Relaxed surfaces of Mg6NiO8 (Fm-3m)

Miller indices refer to the conventional cell with roughly a = 8.4 Å. A slab's termination, or an adsorbate's site, needn't be the most stable one. Unless it was free, the lattice is the bulk crystal's, which may come from another functional.

A (100) slab (18 Mg, 3 Ni and 24 O atoms), relaxed in r2SCAN+U with the first 15 atoms held:
45
Lattice="5.8882 0 0 0 5.8882 0 0 0 24.9162" pbc="T T F"
O 2.944 2.944 11.324
O 2.944 0 11.511
Mg 1.472 1.472 11.511
Mg 4.416 1.472 11.511
O 0 2.944 11.511
Mg 1.472 4.416 11.511
Mg 4.416 4.416 11.511
O 0 0 11.698
Ni 0 0 13.593
Mg 2.944 0 13.593
O 1.34 1.34 13.593
O 4.549 1.34 13.593
Mg 0 2.944 13.593
O 1.34 4.549 13.593
O 4.549 4.549 13.593
O 0 0 7.113
O 2.944 0 7.349
O 0 2.944 7.349
Mg 1.423 1.423 7.397
Mg 4.466 1.423 7.397
Mg 1.423 4.466 7.397
Mg 4.466 4.466 7.397
O 2.944 2.944 7.472
Mg 2.944 0 9.43
O 1.608 1.608 9.44
O 4.281 1.608 9.44
Mg 0 2.944 9.43
Ni 2.944 2.944 9.422
O 1.608 4.281 9.44
O 4.281 4.281 9.44
O 0 0 15.482
O 2.944 0 15.666
Mg 1.454 1.454 15.686
Mg 4.435 1.454 15.686
O 0 2.944 15.666
Mg 1.454 4.435 15.686
Mg 4.435 4.435 15.686
O 2.944 2.944 15.828
Ni 2.944 2.944 17.636
O 1.633 1.633 17.739
O 4.255 1.633 17.739
O 1.633 4.255 17.739
O 4.255 4.255 17.739
Mg 2.944 0 17.783
Mg 0 2.944 17.783

A (211) slab (36 Mg, 6 Ni and 48 O atoms), relaxed in r2SCAN+U:
90
Lattice="5.8882 0 0 0 14.4232 0 0 0 24.5187" pbc="T T F"
O 4.238 3.848 7.25
O 1.549 3.922 7.185
Mg 4.392 0.142 7.383
Mg 1.227 7.837 7.531
O 0.183 9.552 7.723
Mg 5.827 4.84 7.943
O 3.014 1.156 8.044
Ni 2.917 4.813 7.958
O 5.873 1.061 8.113
O 2.852 8.62 8.16
Mg 0.106 11.842 8.282
Mg 1.503 2.331 8.412
O 1.487 6.127 8.556
Mg 4.381 2.452 8.741
O 4.275 5.926 8.718
O 4.588 13.168 8.751
Mg 4.445 9.486 8.914
O 1.365 13.159 8.981
Mg 1.575 9.731 9.163
O 2.886 3.77 9.449
O 5.871 3.625 9.62
Mg 3.007 7.209 9.602
Ni 0.027 14.366 9.648
Mg 2.867 14.395 9.631
O 0.023 10.839 9.944
O 3.009 10.77 9.983
O 1.318 1.028 10.42
O 4.565 1.036 10.414
Mg 1.427 4.846 10.419
Mg 4.424 4.843 10.45
O 1.608 8.55 10.747
O 4.313 8.531 10.702
Mg 1.499 12.047 10.736
Mg 4.426 12.014 10.689
Mg 0.038 2.395 11.239
O 2.929 6.021 11.313
O 5.883 13.335 11.265
O 0.009 5.927 11.499
Ni 2.973 9.623 11.52
O 2.966 13.23 11.451
Mg 5.886 9.631 11.571
Mg 4.419 0.008 12.237
O 1.352 3.715 12.198
O 4.582 3.713 12.208
Mg 1.479 7.212 12.26
Mg 4.423 7.211 12.259
O 1.638 10.71 12.311
O 4.296 10.708 12.321
Mg 1.475 14.415 12.282
Mg 2.942 4.792 12.948
Ni 0.029 4.8 12.999
O 2.953 8.497 13.019
O 0.022 1.194 13.068
O 5.873 8.403 13.206
O 2.939 1.089 13.254
Mg 2.982 12.029 13.28
Mg 1.482 2.409 13.829
Mg 4.443 2.377 13.783
O 1.368 5.892 13.817
O 4.552 5.874 13.772
Mg 1.48 9.58 14.069
Mg 4.371 9.577 14.1
O 1.621 13.387 14.105
O 4.262 13.395 14.099
O 0.065 3.653 14.536
O 2.967 3.584 14.575
Mg 5.811 0.028 14.888
Ni 2.971 0.057 14.871
Mg 0.063 7.214 14.916
O 2.927 10.798 14.899
O 5.83 10.653 15.07
Mg 4.519 4.692 15.356
O 4.309 1.264 15.538
Mg 1.501 4.938 15.604
O 1.644 1.255 15.768
O 1.331 8.497 15.8
Mg 1.437 11.971 15.777
O 4.431 8.296 15.963
Mg 4.447 12.092 16.107
Mg 3.05 2.581 16.236
O 5.796 5.803 16.358
O 2.929 13.362 16.405
O 0.07 13.267 16.475
Mg 2.883 9.583 16.575
Ni 5.861 9.611 16.561
O 3.127 4.871 16.796
Mg 4.171 6.587 16.988
Mg 1.448 14.282 17.136
O 4.493 10.501 17.333
O 1.294 10.576 17.269

A (210) slab (36 Mg, 6 Ni and 48 O atoms), relaxed in r2SCAN+U with the first 32 atoms held:
90
Lattice="8.3272 0 0 -4.1636 9.3101 0 0 0 24.8122" pbc="T T F"
O 0 2.709 10.204
O 0 9.143 10.884
Mg 2.082 0 10.968
Mg 6.245 0 10.968
O -2.082 4.655 10.968
Mg 0 4.655 10.968
O 2.082 4.655 10.968
Mg 4.164 4.655 10.968
O 0 0.167 11.051
O 0 6.601 11.731
Ni 0 1.862 11.899
O 1.895 1.862 11.899
O 6.433 1.862 11.899
Mg -2.082 6.517 11.899
Mg 2.082 6.517 11.899
O 4.164 6.433 12.066
O 0 3.557 12.746
Mg 2.082 3.724 12.83
Mg 6.245 3.724 12.83
O -2.082 8.379 12.83
Mg 0 8.379 12.83
O 2.082 8.379 12.83
Mg 4.164 8.379 12.83
O 4.164 3.891 12.913
O 0 1.015 13.593
Mg 2.082 0.931 13.761
Mg 6.245 0.931 13.761
O -2.269 5.586 13.761
O 2.269 5.586 13.761
Ni 4.164 5.586 13.761
O 4.164 0.847 13.928
O 4.164 7.281 14.608
O 0 1.883 7.173
Mg 1.909 2.106 7.319
O 4.164 2.073 7.302
Mg 6.419 2.106 7.319
O -2.059 6.61 7.26
Mg 0 6.588 7.343
O 2.059 6.61 7.26
Mg 4.164 6.646 7.363
O 4.164 8.402 8.139
Ni 4.164 3.634 8.292
O 2.328 3.714 8.26
O 6 3.714 8.26
Mg -2.179 8.304 8.287
O 0 8.32 8.334
Mg 2.179 8.304 8.287
Mg 0 0.902 8.972
O 2.091 0.923 9.032
Mg 4.164 0.895 9.028
O 6.237 0.923 9.032
O 4.164 5.372 8.981
Mg -2.07 5.552 9.017
Mg 2.07 5.552 9.017
O 0 5.744 9.19
O 4.164 2.831 9.914
Mg 2.042 2.785 10.067
Mg 6.285 2.785 10.067
O -1.884 7.438 10.075
Ni 0 7.445 10.051
O 1.884 7.438 10.075
Mg 0 2.78 14.629
O 2.077 2.802 14.672
Mg 4.164 2.796 14.666
O 6.251 2.802 14.672
Mg -2.077 7.432 14.668
Mg 2.077 7.432 14.668
O 0 7.628 14.751
O 4.164 4.734 15.479
O 2.267 0.026 15.696
Ni 4.164 0.009 15.675
O 6.06 0.026 15.696
Mg 2.12 4.657 15.736
Mg 6.207 4.657 15.736
O 0 4.554 15.842
O 4.164 1.708 16.438
O 0 1.938 16.532
Mg 2.153 1.9 16.516
Mg 6.174 1.9 16.516
O -2.053 6.513 16.488
O 2.053 6.513 16.488
Mg 4.164 6.519 16.53
Mg 0 6.576 16.465
Ni 0 3.522 17.298
Mg -2.222 8.248 17.382
Mg 2.222 8.248 17.382
O 0 8.403 17.361
O 1.767 3.581 17.466
O 6.56 3.581 17.466
O 4.164 8.111 17.685

A (311) slab (30 Mg, 5 Ni and 40 O atoms), relaxed in r2SCAN+U with the first 27 atoms held:
75
Lattice="5.8882 0 0 -2.9441 9.7645 0 0 0 26.7045" pbc="T T F"
Mg 1.472 0.444 11.385
Mg 4.416 0.444 11.385
Ni 0 5.326 11.385
Mg 2.944 5.326 11.385
O 0 1.775 12.012
O -1.34 6.538 11.956
O 1.34 6.538 11.956
O 2.944 1.696 12.182
Mg 1.472 3.107 12.64
Mg 4.416 3.107 12.64
Mg 0 7.989 12.64
O 0 4.518 13.098
O 2.944 4.438 13.268
O -1.34 9.44 13.324
O 1.34 9.44 13.324
Mg 0 0.888 13.895
Ni 2.944 0.888 13.895
Mg -1.472 5.77 13.895
Mg 1.472 5.77 13.895
O 1.604 2.1 14.467
O 4.284 2.1 14.467
O 0 7.101 14.523
O 2.944 7.022 14.692
Mg 2.944 3.551 15.151
Mg -1.472 8.433 15.151
Mg 1.472 8.433 15.151
O 2.944 0.08 15.609
O 0 1.055 7.157
Mg 1.379 2.345 7.741
Mg 4.51 2.345 7.741
Mg 2.944 7.513 7.733
O 2.944 3.573 7.87
O 0 3.653 8.273
O -1.524 8.598 8.274
O 1.524 8.598 8.274
Ni 0 0.091 8.8
Mg 1.48 4.805 8.927
Mg 4.408 4.805 8.927
Mg 0 9.693 8.924
O 2.944 6.194 9.231
O 1.409 1.267 9.415
O 4.479 1.267 9.415
O 0 6.149 9.592
Mg -1.443 7.569 10.128
Mg 1.443 7.569 10.128
Mg 0 2.66 10.2
O 2.944 8.96 10.514
O 1.365 4.114 10.798
O 4.523 4.114 10.798
O 0 8.868 10.754
O 0 0.012 15.727
O 1.588 4.994 15.811
O 4.3 4.994 15.811
Mg 1.479 1.299 16.42
Mg 4.409 1.299 16.42
Mg 0 6.212 16.413
Ni 2.944 6.199 16.381
O 2.944 2.655 16.976
O -1.61 7.412 16.955
O 1.61 7.412 16.955
O 0 2.617 17.171
Mg 1.473 3.963 17.731
Mg 4.415 3.963 17.731
Mg 2.944 8.894 17.944
O 2.944 5.322 18.065
O 1.338 0.58 18.299
O 4.55 0.58 18.299
O 0 5.482 18.334
Ni 0 1.83 18.808
Mg -1.57 6.57 18.829
Mg 1.57 6.57 18.829
Mg 2.944 1.645 18.927
O 1.37 2.838 19.386
O 4.519 2.838 19.386
O 2.944 7.671 19.518
